Relaxed structures: F-43m GaSb(110) on P63/m Ba4Ta2O9(10-10)

4 cells of GaSb(110) on 1 of Ba4Ta2O9(10-10), with [001] along [1-210]; the film is strained by −0.7% and −5.0% in the plane and +1.4% along its normal. The learned potential PET-MAD placed the film on the substrate, for up to three pairs of terminations. DFT then relaxed up to 6 Å on each side of the interface, with the rest of the substrate held and the rest of the film rigid, and the same atoms of each slab alone.

The interface (32 Ba, 44 Ga, 72 O, 44 Sb and 16 Ta atoms), relaxed in r2SCAN+rVV10:
208
Lattice="6.0694 0 0 0 16.4172 0 0 0 60.48" pbc="T T F"
O 5.56 9.933 6.826
Ba 3.077 10.426 6.83
Ba 3.089 14.191 6.829
O 5.569 14.692 6.833
O 1.23 12.307 7.455
O 4.557 12.311 7.896
Ta 0.007 10.805 8.375
Ta 0.015 13.809 8.377
O 1.645 9.925 8.833
O 1.654 14.685 8.837
O 4.831 10.023 9.587
O 4.841 14.597 9.59
O 0.296 12.307 9.948
Ba 3.052 8.214 10.235
Ba 3.039 12.316 10.216
Ba 3.061 16.407 10.228
Ba 3.114 4.103 10.578
O 5.847 4.1 10.565
O 1.495 1.842 10.936
O 1.492 6.356 10.935
O 4.533 1.688 11.434
O 4.531 6.513 11.435
Ta 0.064 2.595 11.898
Ta 0.062 5.605 11.901
Ba 6.059 10.38 11.911
Ba 6.061 14.256 11.913
O 2.642 9.966 12.041
O 2.644 14.663 12.041
O 1.482 4.101 12.587
O 4.198 12.313 12.685
O 4.834 4.1 12.936
O 1.576 12.313 13.188
O 0.415 1.774 13.586
O 0.415 6.435 13.586
Ba 3.035 2.171 13.696
Ba 3.035 6.038 13.696
Ta 3.035 10.827 13.696
Ta 3.035 13.799 13.696
O 4.665 9.983 14.157
O 4.665 14.643 14.157
O 1.82 9.983 14.877
O 1.82 14.643 14.877
O 3.325 12.313 15.213
Ba 0 0 15.448
Ba 0 4.104 15.448
Ba 0 8.209 15.448
Ba 0 12.313 15.448
O 2.745 4.104 15.682
O 4.249 1.774 16.019
O 4.249 6.435 16.019
O 1.405 1.774 16.739
O 1.405 6.435 16.739
Ta 3.035 2.618 17.2
Ta 3.035 5.59 17.2
Ba 3.035 10.379 17.2
Ba 3.035 14.246 17.2
O 5.654 9.983 17.31
O 5.654 14.643 17.31
O 4.494 4.104 17.708
O 1.169 12.313 17.942
O 1.866 4.104 18.21
O 4.61 12.313 18.444
O 3.45 1.774 18.842
O 3.45 6.435 18.842
Ba 0 2.171 18.952
Ba 0 6.038 18.952
Ta 0 10.827 18.952
Ta 0 13.799 18.952
O 1.63 9.983 19.413
O 1.63 14.643 19.413
O 4.855 9.983 20.133
O 4.855 14.643 20.133
O 0.29 12.313 20.469
Ba 3.035 0 20.704
Ba 3.035 4.104 20.704
Ba 3.035 8.209 20.704
Ba 3.035 12.313 20.704
O 5.779 4.104 20.939
O 1.214 1.774 21.275
O 1.214 6.435 21.275
O 4.439 1.774 21.995
O 4.439 6.435 21.995
Ta 0 2.618 22.456
Ta 0 5.59 22.456
Ba 0 10.379 22.456
Ba 0 14.246 22.456
O 2.619 9.983 22.566
O 2.619 14.643 22.566
O 1.449 4.104 23.002
O 4.255 12.312 23.201
O 4.891 4.104 23.466
O 1.556 12.313 23.567
O 0.382 1.756 24.114
O 0.382 6.452 24.114
Ba 3.05 2.134 24.223
Ba 3.051 6.077 24.224
Ta 2.98 10.814 24.245
Ta 2.979 13.811 24.245
O 4.575 9.889 24.7
O 4.577 14.732 24.7
O 1.55 10.078 25.225
O 1.552 14.548 25.227
O 3.291 12.312 25.577
Ba 6.007 12.314 25.615
Ba 0.013 4.104 25.893
Ba 6.065 8.259 25.948
Ba 6.064 16.367 25.947
O 2.851 4.105 26.149
O 4.345 1.798 26.682
O 4.35 6.408 26.685
O 1.47 1.733 27.142
O 1.475 6.479 27.142
Ta 3.01 2.643 27.716
Ta 3.011 5.564 27.717
O 4.468 4.103 28.223
O 1.748 4.105 28.457
Ba 5.974 2.17 29.209
Ba 5.975 6.04 29.207
O 3.353 1.887 29.477
O 3.355 6.321 29.478
Sb 1.291 12.312 31.129
Ga 2.814 1.953 31.321
Ga 2.815 6.255 31.322
Sb 1.277 8.372 31.283
Sb 1.275 16.253 31.283
Sb 1.372 4.105 31.578
Ga 2.693 10.354 31.992
Ga 2.692 14.272 31.992
Sb 4.465 2.048 33.482
Sb 4.466 6.164 33.483
Ga 0.097 12.315 33.541
Ga 0.052 0.057 33.599
Ga 0.053 8.155 33.6
Ga 6.053 4.105 33.725
Sb 4.587 10.257 33.729
Sb 4.585 14.371 33.728
Sb 1.471 0.016 35.813
Ga 3.075 2.05 35.757
Ga 3.075 6.161 35.757
Sb 1.472 8.195 35.814
Sb 1.468 12.315 35.801
Sb 1.481 4.105 35.859
Ga 3.033 10.262 35.854
Ga 3.033 14.367 35.854
Ga 0.017 0.002 38.003
Sb 4.508 2.053 38.003
Ga 0.017 4.106 38.003
Sb 4.508 6.157 38.003
Ga 0.017 8.211 38.003
Sb 4.508 10.262 38.003
Ga 0.017 12.315 38.003
Sb 4.508 14.366 38.003
Sb 1.473 0.001 40.194
Ga 3.052 2.054 40.195
Sb 1.473 4.105 40.194
Ga 3.052 6.159 40.195
Sb 1.473 8.21 40.194
Ga 3.052 10.263 40.195
Sb 1.473 12.314 40.194
Ga 3.052 14.367 40.195
Ga 0.017 0.002 42.386
Sb 4.508 2.053 42.386
Ga 0.017 4.106 42.386
Sb 4.508 6.157 42.386
Ga 0.017 8.211 42.386
Sb 4.508 10.262 42.386
Ga 0.017 12.315 42.386
Sb 4.508 14.366 42.386
Sb 1.473 0.001 44.577
Ga 3.052 2.054 44.577
Sb 1.473 4.105 44.577
Ga 3.052 6.159 44.577
Sb 1.473 8.21 44.577
Ga 3.052 10.263 44.577
Sb 1.473 12.314 44.577
Ga 3.052 14.367 44.577
Ga 0.017 0.002 46.768
Sb 4.508 2.053 46.768
Ga 0.017 4.106 46.768
Sb 4.508 6.157 46.768
Ga 0.017 8.211 46.768
Sb 4.508 10.262 46.768
Ga 0.017 12.315 46.768
Sb 4.508 14.366 46.768
Ga 3.04 2.058 48.938
Ga 3.04 6.163 48.938
Ga 3.04 10.267 48.938
Ga 3.04 14.371 48.938
Sb 1.452 0.006 48.983
Sb 1.452 4.111 48.983
Sb 1.452 8.215 48.983
Sb 1.452 12.319 48.983
Sb 4.523 2.064 51.105
Sb 4.523 6.168 51.105
Sb 4.523 10.273 51.105
Sb 4.523 14.377 51.105
Ga 0.055 0.013 51.26
Ga 0.055 4.117 51.26
Ga 0.055 8.221 51.26
Ga 0.055 12.326 51.26
Ga 2.579 2.056 52.823
Ga 2.579 6.16 52.823
Ga 2.579 10.264 52.823
Ga 2.579 14.368 52.823
Sb 1.249 0.003 53.641
Sb 1.249 4.108 53.641
Sb 1.249 8.212 53.641
Sb 1.249 12.316 53.641

The strained slab of F-43m GaSb(110) alone (44 Ga and 44 Sb atoms), relaxed in r2SCAN+rVV10:
88
Lattice="6.0694 0 0 0 16.4172 0 0 0 35.84" pbc="T T F"
Sb 1.241 -0.001 6.663
Sb 1.241 4.104 6.663
Sb 1.241 8.208 6.663
Sb 1.241 12.312 6.663
Ga 2.576 2.051 7.478
Ga 2.576 6.156 7.478
Ga 2.576 10.26 7.478
Ga 2.576 14.364 7.478
Ga 0.052 0.002 9.052
Ga 0.052 4.106 9.052
Ga 0.052 8.21 9.052
Ga 0.052 12.315 9.052
Sb 4.522 2.054 9.204
Sb 4.522 6.158 9.204
Sb 4.522 10.262 9.204
Sb 4.522 14.367 9.204
Sb 1.448 0.002 11.318
Sb 1.448 4.106 11.318
Sb 1.448 8.21 11.317
Sb 1.448 12.315 11.317
Ga 3.033 2.054 11.376
Ga 3.033 6.158 11.376
Ga 3.033 10.263 11.376
Ga 3.033 14.367 11.376
Ga 0.016 0.004 13.538
Sb 4.507 2.055 13.538
Ga 0.016 4.108 13.538
Sb 4.507 6.159 13.538
Ga 0.016 8.212 13.538
Sb 4.507 10.264 13.538
Ga 0.016 12.317 13.538
Sb 4.507 14.368 13.538
Sb 1.472 0.003 15.729
Ga 3.05 2.056 15.73
Sb 1.472 4.107 15.729
Ga 3.05 6.16 15.73
Sb 1.472 8.211 15.729
Ga 3.05 10.265 15.73
Sb 1.472 12.316 15.729
Ga 3.05 14.369 15.73
Ga 0.016 0.004 17.921
Sb 4.507 2.055 17.921
Ga 0.016 4.108 17.921
Sb 4.507 6.159 17.921
Ga 0.016 8.212 17.921
Sb 4.507 10.264 17.921
Ga 0.016 12.317 17.921
Sb 4.507 14.368 17.921
Sb 1.472 0.003 20.112
Ga 3.05 2.056 20.112
Sb 1.472 4.107 20.112
Ga 3.05 6.16 20.112
Sb 1.472 8.211 20.112
Ga 3.05 10.265 20.112
Sb 1.472 12.316 20.112
Ga 3.05 14.369 20.112
Ga 0.016 0.004 22.303
Sb 4.507 2.055 22.303
Ga 0.016 4.108 22.303
Sb 4.507 6.159 22.303
Ga 0.016 8.212 22.303
Sb 4.507 10.264 22.303
Ga 0.016 12.317 22.303
Sb 4.507 14.368 22.303
Sb 1.45 0.008 24.518
Ga 3.039 2.06 24.473
Sb 1.45 4.112 24.518
Ga 3.039 6.165 24.473
Sb 1.45 8.217 24.518
Ga 3.039 10.269 24.473
Sb 1.45 12.321 24.518
Ga 3.039 14.373 24.473
Sb 4.521 2.066 26.64
Sb 4.521 6.17 26.64
Sb 4.521 10.275 26.64
Sb 4.521 14.379 26.64
Ga 0.054 0.015 26.795
Ga 0.054 4.119 26.795
Ga 0.054 8.223 26.795
Ga 0.054 12.328 26.795
Ga 2.577 2.057 28.358
Ga 2.577 6.162 28.358
Ga 2.577 10.266 28.358
Ga 2.577 14.37 28.358
Sb 1.247 0.005 29.176
Sb 1.247 4.11 29.176
Sb 1.247 8.214 29.176
Sb 1.247 12.318 29.176
